Relaxed point defects in AgZn2BO4 (P21/c)

Each is one defect in a periodic cell, named by the atoms that it adds and removes. Nearby atoms may have rearranged, and its site needn't be the most stable one. Unless it was free, the lattice is the bulk crystal's, which may come from another functional.

One O vacancy (Ag16B16O63Zn32), relaxed in HSE06:
127
Lattice="6.6179 -5.5058 -0.0237 13.2358 0 -0.0473 -0.0858 0 21.7227" pbc="T T T"
Ag 8.263 -5.502 0.007
Ag 14.89 -5.505 -0.043
Ag 18.206 -5.5 -0.035
Ag 6.614 -2.751 -0.019
Ag 3.308 -2.75 -0.002
Ag 9.935 -2.74 -0.012
Ag 13.231 -2.745 -0.029
Ag 4.971 0.001 -0.01
O 7.527 -0.177 1.938
O 3.995 -2.569 1.97
O 7.291 -2.572 1.955
O 10.624 -2.562 1.963
O 13.898 -2.567 1.953
O 0.903 -0.168 2
O 4.242 -0.175 1.953
O 10.881 -0.165 1.969
B 4.124 -1.369 2.603
B 7.407 -1.372 2.589
B 10.755 -1.366 2.607
B 14.016 -1.368 2.595
Zn 10.732 -4.167 3.168
Zn 14.021 -4.171 3.156
Zn 7.386 -4.137 3.197
Zn 17.366 -4.134 3.162
O 10.759 -1.355 4
O 14.016 -1.354 3.988
O 4.118 -1.34 3.997
O 7.418 -1.342 3.982
O 15.688 -3.958 4.23
O 9.072 -3.957 4.25
O 12.382 -4.021 4.281
O 5.762 -3.858 4.323
Zn 9.085 -2.079 4.814
Zn 15.702 -2.08 4.79
Zn 12.396 -2.16 4.879
Zn 5.777 -1.965 5.001
Zn 18.989 -4.853 5.922
Zn 15.663 -4.838 5.946
Zn 12.378 -5.044 5.962
Zn 9.083 -4.842 5.963
O 2.494 -1.214 6.577
O 9.04 -1.212 6.551
O 12.386 -1.207 6.568
O 7.43 -4.115 6.815
O 10.778 -4.133 6.789
O 13.984 -4.125 6.789
O 17.332 -4.117 6.794
Zn 7.32 -1.407 7.546
Zn 4.209 -1.42 7.569
Zn 10.71 -1.412 7.638
Zn 14.067 -1.408 7.629
B 10.764 -4.158 8.178
B 14.007 -4.152 8.179
B 7.416 -4.116 8.203
B 17.347 -4.122 8.182
O 10.914 -5.364 8.801
O 14.087 -5.364 8.802
O 17.423 -5.319 8.835
O 10.604 -2.97 8.833
O 13.952 -2.955 8.838
O 7.25 -2.907 8.819
O 7.551 -5.305 8.86
O 4.052 -2.907 8.853
Ag 8.234 -5.486 10.83
Ag 18.142 -5.5 10.797
Ag 9.883 -2.781 10.802
Ag 13.211 -2.765 10.802
Ag 3.293 -2.726 10.819
Ag 6.558 -2.741 10.805
Ag 4.942 -0.015 10.819
Ag 8.202 -0.028 10.796
O 15.78 -2.573 12.739
O 5.856 -2.576 12.784
O 9.16 -2.579 12.766
O 12.468 -2.577 12.762
O 2.304 -0.174 12.82
O 5.605 -0.178 12.805
O 8.917 -0.179 12.772
O 12.234 -0.178 12.784
B 2.425 -1.381 13.443
B 5.732 -1.381 13.434
B 9.04 -1.379 13.408
B 12.352 -1.382 13.413
Zn 5.727 -4.091 14.03
Zn 9.034 -4.087 14.018
Zn 12.341 -4.093 14.005
Zn 15.652 -4.095 13.978
O 2.426 -1.418 14.835
O 5.735 -1.413 14.826
O 9.045 -1.407 14.8
O 12.354 -1.415 14.804
O 7.386 -4.303 15.121
O 10.69 -4.303 15.109
O 14.004 -4.305 15.088
O 17.308 -4.304 15.076
Zn 0.781 -0.681 15.704
Zn 4.087 -0.682 15.691
Zn 7.4 -0.682 15.678
Zn 10.705 -0.681 15.666
Zn 10.682 -3.436 16.842
Zn 13.996 -3.431 16.82
Zn 4.064 -3.433 16.857
Zn 7.375 -3.439 16.856
O 4.078 -1.55 17.421
O 7.392 -1.553 17.407
O 10.696 -1.551 17.397
O 14.008 -1.548 17.387
O 5.724 -4.172 17.711
O 9.037 -4.168 17.714
O 12.35 -4.161 17.686
O 15.655 -4.165 17.674
Zn 2.429 -1.333 18.531
Zn 5.739 -1.339 18.509
Zn 9.048 -1.342 18.505
Zn 12.355 -1.338 18.491
B 5.725 -4.136 19.104
B 9.039 -4.133 19.107
B 12.353 -4.131 19.079
B 15.657 -4.132 19.067
O 12.231 -5.328 19.724
O 15.537 -5.328 19.716
O 18.835 -5.329 19.709
O 5.852 -2.931 19.728
O 9.165 -2.928 19.733
O 12.476 -2.93 19.711
O 15.78 -2.929 19.697
O 8.913 -5.327 19.758
